Relaxed crystal structures

Sc2(SeO3)3·3H2O (R3c), relaxed in r2SCAN:
{"group": "R3c", "cell": {"a": 9.664, "c": 20.815}, "sites": [["Sc", "6a", 0, 0, 0], ["Sc", "6a", 0, 0, 0.2357], ["H", "18b", 0.0307, 0.4457, 0.1075], ["H", "18b", 0.1196, 0.2038, 0.3912], ["Se", "18b", 0.1633, 0.3869, 0.2836], ["O", "18b", 0.064, 0.1955, 0.4311], ["O", "18b", 0.0502, 0.2057, 0.7899], ["O", "18b", 0.1849, 0.4693, 0.7187], ["O", "18b", 0.1821, 0.4758, 0.8446]]}

ScO(OH) (R3m), relaxed in r2SCAN:
{"group": "R3m", "cell": {"a": 3.218, "c": 14.114}, "sites": [["Sc", "3a", 0, 0, 0], ["O", "3a", 0, 0, 0.3962], ["O", "3a", 0, 0, 0.5845], ["H", "3a", 0, 0, 0.5139]]}

ScOF (Pmn21), relaxed in r2SCAN:
{"group": "Pmn2_1", "cell": {"a": 3.227, "b": 4.815, "c": 4.861}, "sites": [["Sc", "2a", 0, 0.2878, 0], ["O", "2a", 0, 0.5517, 0.3175], ["F", "2a", 0, 0.9496, 0.7027]]}

Sc2O2(OH)F (Pm), relaxed in r2SCAN:
{"group": "Pm", "cell": {"a": 4.664, "b": 3.205, "c": 5.052, "beta": 89.6}, "sites": [["Sc", "1a", 0.285, 0, 0], ["Sc", "1b", 0.7109, 0.5, 0.5072], ["O", "1a", 0.4974, 0, 0.3498], ["O", "1b", 0.4814, 0.5, 0.8435], ["O", "1a", -0.0026, 0, 0.649], ["H", "1a", 0.1674, 0, 0.531], ["F", "1b", 0.0187, 0.5, 0.1722]]}

Sc3O3(OH)2F (Pmn21), relaxed in r2SCAN:
{"group": "Pmn2_1", "cell": {"a": 9.595, "b": 4.646, "c": 5.091}, "sites": [["Sc", "2a", 0, 0.2877, 0.003], ["Sc", "4b", 0.3327, 0.2849, -0.0067], ["O", "2a", 0, 0.5161, 0.334], ["O", "4b", 0.3324, 0.4951, 0.3452], ["F", "2a", 0, 0.9799, 0.6653], ["O", "4b", 0.3318, 0.0026, 0.6394], ["H", "4b", 0.3335, 0.1721, 0.5213]]}

Sc4O4(OH)3F (Cm), relaxed in r2SCAN:
{"group": "Cm", "cell": {"a": 9.271, "b": 6.396, "c": 5.103, "beta": 89.85}, "sites": [["Sc", "4b", 0.142, 0.2533, 0], ["Sc", "2a", 0.3573, 0, 0.5012], ["Sc", "2a", 0.8571, 0, 0.507], ["O", "4b", 0.2468, 0.2513, 0.3502], ["O", "4b", 0.0013, 0.2493, 0.6455], ["H", "4b", 0.0865, 0.2506, 0.5276], ["F", "2a", 0.0101, 0, 0.1682], ["O", "2a", 0.745, 0, 0.8429], ["O", "2a", 0.4956, 0, 0.1454], ["H", "2a", 0.4111, 0, 0.0263], ["O", "2a", 0.2512, 0, 0.8515]]}

YSc3(BO3)4 (R32), relaxed in r2SCAN:
{"group": "R32", "cell": {"a": 9.745, "c": 7.873}, "sites": [["Y", "3a", 0, 0, 0], ["Sc", "9d", 0.5451, 0, 0], ["B", "3b", 0, 0, 0.5], ["B", "9e", 0.4544, 0, 0.5], ["O", "9e", 0.8593, 0, 0.5], ["O", "9e", 0.5948, 0, 0.5], ["O", "18f", 0.4612, 0.1445, 0.5088]]}

ScWO3F3 (R3), relaxed in r2SCAN:
{"group": "R3", "cell": {"a": 5.499, "c": 13.738}, "sites": [["W", "3a", 0, 0, 0], ["Sc", "3a", 0, 0, 0.4792], ["O", "9b", 0.1077, 0.3225, 0.0591], ["F", "9b", 0.3131, 0.2047, 0.8967]]}

Sc4O4(OH)3F (Pm), relaxed in r2SCAN:
{"group": "Pm", "cell": {"a": 4.828, "b": 3.217, "c": 10.268, "beta": 89.52}, "sites": [["Sc", "1a", 0.05, 0, 0.854], ["Sc", "1a", 0.4328, 0, 0.3545], ["Sc", "1b", 0.9282, 0.5, 0.1512], ["Sc", "1b", 0.5538, 0.5, 0.6493], ["O", "1a", 0.714, 0, 0.2083], ["O", "1a", 0.7946, 0, 0.699], ["O", "1b", 0.2932, 0.5, 0.808], ["O", "1b", 0.1983, 0.5, 0.3027], ["F", "1a", 0.1733, 0, 0.0557], ["O", "1a", 0.3, 0, 0.5608], ["O", "1b", 0.8027, 0.5, 0.9464], ["O", "1b", 0.6858, 0.5, 0.447], ["H", "1a", 0.1053, 0, 0.5881], ["H", "1b", 0.6066, 0.5, 0.9237], ["H", "1b", 0.8788, 0.5, 0.4176]]}

Sc4O4(OH)3F (Pm), relaxed in r2SCAN:
{"group": "Pm", "cell": {"a": 4.012, "b": 3.252, "c": 14.115, "beta": 81.33}, "sites": [["Sc", "1a", 0.25, 0, 0.6764], ["Sc", "1a", 0.8988, 0, 0.3464], ["Sc", "1b", 0.4716, 0.5, 0.2089], ["Sc", "1b", 0.6763, 0.5, 0.8147], ["O", "1a", 0.4184, 0, 0.3109], ["O", "1a", 0.7294, 0, 0.7167], ["O", "1b", 0.1946, 0.5, 0.7796], ["O", "1b", 0.9495, 0.5, 0.2502], ["O", "1a", 0.5212, 0, 0.1152], ["F", "1a", 0.6263, 0, 0.9087], ["O", "1b", 0.3061, 0.5, 0.5816], ["O", "1b", 0.8471, 0.5, 0.449], ["H", "1a", 0.5563, 0, 0.0462], ["H", "1b", 0.5018, 0.5, 0.5284], ["H", "1b", 1.0044, 0.5, 0.4956]]}
